Relaxed surfaces of Ag2ZnI4 (I-4)

Miller indices refer to the conventional cell with roughly a = 6.3 Å, c = 12.6 Å. A slab's termination, or an adsorbate's site, needn't be the most stable one. Unless it was free, the lattice is the bulk crystal's, which may come from another functional.

A (001) slab (4 Ag, 8 I and 2 Zn atoms), relaxed in r2SCAN with the first 7 atoms held:
14
Lattice="6.3106 0 0 0 6.3106 0 0 0 25.4549" pbc="T T F"
I 4.928 1.578 10.372
I 1.383 4.733 10.372
Ag 3.155 0 11.942
I 1.577 1.773 13.513
I 4.733 4.538 13.513
Ag 0 0 15.099
Zn 3.155 3.155 15.099
I 1.496 1.477 7.182
I 4.815 4.834 7.182
Zn 0 0 8.618
Ag 3.155 3.155 8.636
Ag 0 3.155 15.576
I 4.436 1.517 16.799
I 1.875 4.793 16.799

A (103) slab (8 Ag, 16 I and 4 Zn atoms), relaxed in r2SCAN with the first 12 atoms held:
28
Lattice="6.3106 0 0 -3.1553 11.3777 0 0 0 27.4343" pbc="T T F"
Zn 0 3.502 11.145
I 1.578 5.533 11.698
Ag 0 7.879 12.021
I 1.773 10.063 12.452
Ag 3.155 0.877 12.896
I 4.733 3.232 13.232
I -1.773 7.437 14.203
Zn 3.155 9.63 14.646
I 1.578 0.282 15.199
Ag 0 2.628 15.522
I 1.773 4.813 15.953
Ag 0 7.005 16.397
I 1.506 6.567 7.115
I 1.552 10.829 7.815
Zn 0.501 8.572 8.251
I 4.952 3.878 8.906
Ag 3.651 1.461 9.402
Ag 3.127 6.022 9.383
I -1.589 8.461 9.711
I 1.273 1.224 10.733
I 1.558 9.375 16.689
I 4.5 2.163 17.641
Zn 3.141 4.38 18.218
Ag 3.74 8.931 18.368
I -1.512 6.375 18.697
Ag 0.536 1.809 19.133
I -1.339 10.875 19.747
I 1.662 4.088 20.271

A (102) slab (10 Ag, 20 I and 5 Zn atoms), relaxed in r2SCAN with the first 7 atoms held:
35
Lattice="6.3106 0 0 0 17.8518 0 0 0 23.6018" pbc="T T F"
I 4.733 4.609 11.663
Ag 3.155 2.234 11.795
I 4.538 8.922 11.79
Zn 3.155 11.16 11.795
Ag 3.155 15.623 11.795
I 4.928 17.849 11.79
I 4.733 13.259 11.939
I 4.907 9.115 6.849
I 4.701 17.763 7.102
I 4.634 13.428 7.271
I 4.927 4.545 7.401
Zn 3.657 15.623 7.972
Ag 3.713 7.105 8.165
Ag 3.684 2.203 8.257
Ag 6.039 8.938 9.328
I 1.562 15.776 9.431
Ag 0.002 13.263 9.536
I 1.291 2.191 9.617
Zn 0.069 4.517 9.583
I 1.767 11.067 9.574
I 1.534 6.661 9.81
I 1.609 11.352 13.929
I 1.545 6.755 14.043
I 1.364 15.587 13.997
Zn 6.309 0.008 14.086
Ag 6.223 4.29 14.071
Ag 6.129 9.194 14.116
I 1.634 2.087 14.182
Ag 3.929 11.191 15.454
Ag 3.731 15.449 15.491
Zn 3.546 6.605 15.59
I 4.824 0.088 16.164
I 4.5 4.414 16.317
I 4.69 8.694 16.545
I 5.054 13.342 16.604

A (112) slab (8 Ag, 16 I and 4 Zn atoms), relaxed in r2SCAN with the first 10 atoms held:
28
Lattice="7.7305 0 0 0 8.9245 0 0 0 28.9846" pbc="T T F"
Ag 2.579 0 13.469
Ag 6.444 2.231 13.469
Zn 2.579 4.462 13.469
I 0.076 4.6 14.263
I 3.954 6.556 14.271
I 3.794 2.369 14.497
I 7.647 8.786 14.488
Zn 0.003 0 17.113
Ag 0.003 4.462 17.113
Ag 3.869 6.693 17.113
I 5.35 8.738 7.143
Zn 5.298 0.015 9.591
I 2.852 0.395 10.639
I 6.756 2.067 10.627
I 2.529 4.43 10.837
Ag 5.324 4.387 10.773
Ag 1.459 6.998 10.84
I 6.426 6.916 10.992
I 5.218 0.18 17.847
I 1.419 2.091 17.88
I 5.083 4.364 18.164
I 1.212 6.849 18.18
Ag 0.845 3.103 20.406
Ag 5.917 8.743 20.506
Zn 5.043 4.532 20.813
I 2.637 4.689 21.727
I 6.27 2.317 21.76
I 6.463 6.454 21.848
